Relaxed structures: I4/mmm Pt2Si(112) on Fm-3m Pt(100)

2 cells of Pt2Si(112) on 6 of Pt(100), with [1-10] along [011]; the film is strained by +2.4% and −0.1% in the plane and −1.1% along its normal. The learned potential PET-MAD placed the film on the substrate, for up to three pairs of terminations. DFT then relaxed up to 6 Å on each side of the interface, with the rest of the substrate held and the rest of the film rigid, and the same atoms of each slab alone.

The interface (60 Pt and 12 Si atoms), relaxed in r2SCAN+rVV10:
72
Lattice="5.5655 0 0 0 8.3482 0 0 0 35.84" pbc="T T F"
Pt 1.392 1.393 6.967
Pt 4.175 1.393 6.967
Pt 1.392 4.176 6.967
Pt 4.175 4.176 6.967
Pt 1.392 6.959 6.967
Pt 4.175 6.959 6.967
Pt 0 0 8.879
Pt 2.783 0 8.879
Pt 0 2.783 8.879
Pt 2.783 2.783 8.879
Pt 0 5.565 8.879
Pt 2.783 5.565 8.879
Pt 1.39 1.391 10.841
Pt 4.173 1.391 10.841
Pt 1.39 4.174 10.841
Pt 4.173 4.174 10.841
Pt 1.39 6.957 10.841
Pt 4.173 6.957 10.841
Pt -0.001 0.004 12.787
Pt 2.782 0 12.796
Pt -0.001 2.784 12.79
Pt 2.782 2.784 12.82
Pt 2.782 5.563 12.798
Pt 5.565 5.559 12.79
Pt 1.387 6.956 14.738
Pt 4.179 6.956 14.738
Pt 1.387 1.425 14.781
Pt 4.178 1.425 14.781
Pt 1.388 4.138 14.79
Pt 4.178 4.138 14.79
Pt 0.001 5.618 16.714
Pt 2.784 5.594 16.732
Pt 0.001 8.3 16.711
Pt 2.784 8.33 16.727
Pt 1.352 2.772 17.125
Pt 4.218 2.772 17.125
Si 2.785 6.954 18.762
Pt 1.389 0.73 18.973
Pt 4.182 0.73 18.973
Si 2.786 2.776 18.979
Pt 1.388 4.817 18.969
Pt 4.183 4.818 18.969
Pt 1.396 6.95 20.844
Pt 4.176 6.95 20.844
Si 0.003 0.67 20.903
Si 0.003 4.886 20.9
Pt 1.377 2.778 20.967
Pt 4.195 2.779 20.967
Si 2.786 6.963 22.841
Pt 1.408 0.679 22.881
Pt 4.164 0.68 22.881
Si 2.786 2.788 22.899
Pt 1.408 4.894 22.881
Pt 4.164 4.895 22.881
Si 0.004 0.715 24.858
Pt 1.385 2.802 24.856
Pt 4.187 2.802 24.856
Si 0.004 4.889 24.858
Pt 1.385 6.976 24.856
Pt 4.187 6.976 24.856
Pt 1.409 0.766 26.826
Pt 4.161 0.765 26.826
Pt 1.409 4.94 26.826
Pt 4.161 4.939 26.826
Si 2.787 2.846 26.879
Si 2.787 7.021 26.879
Pt 1.353 2.876 28.741
Pt 4.228 2.873 28.74
Pt 1.353 7.05 28.741
Pt 4.228 7.047 28.74
Si 0.006 0.786 28.864
Si 0.006 4.96 28.864

The strained slab of I4/mmm Pt2Si(112) alone (24 Pt and 12 Si atoms), relaxed in r2SCAN+rVV10:
36
Lattice="5.5655 0 0 0 8.3482 0 0 0 23.04" pbc="T T F"
Si 2.787 2.802 6.532
Si 2.787 6.976 6.532
Pt 1.461 0.715 6.68
Pt 4.114 0.715 6.68
Pt 1.461 4.889 6.68
Pt 4.114 4.889 6.68
Si 0.004 0.718 8.542
Si 0.004 4.892 8.542
Pt 1.377 2.804 8.575
Pt 4.198 2.804 8.575
Pt 1.377 6.978 8.575
Pt 4.198 6.979 8.575
Pt 1.406 0.722 10.54
Pt 4.168 0.722 10.541
Si 2.787 2.809 10.522
Pt 1.406 4.896 10.54
Pt 4.168 4.896 10.541
Si 2.787 6.984 10.522
Si 0.004 0.728 12.518
Pt 1.386 2.815 12.515
Pt 4.188 2.815 12.516
Si 0.004 4.902 12.518
Pt 1.386 6.989 12.515
Pt 4.188 6.989 12.516
Pt 1.41 0.779 14.486
Pt 4.162 0.778 14.485
Si 2.788 2.859 14.539
Pt 1.41 4.953 14.486
Pt 4.162 4.952 14.485
Si 2.788 7.034 14.539
Pt 1.354 2.888 16.401
Pt 4.229 2.886 16.399
Pt 1.354 7.063 16.401
Pt 4.229 7.06 16.399
Si 0.007 0.799 16.523
Si 0.007 4.973 16.523
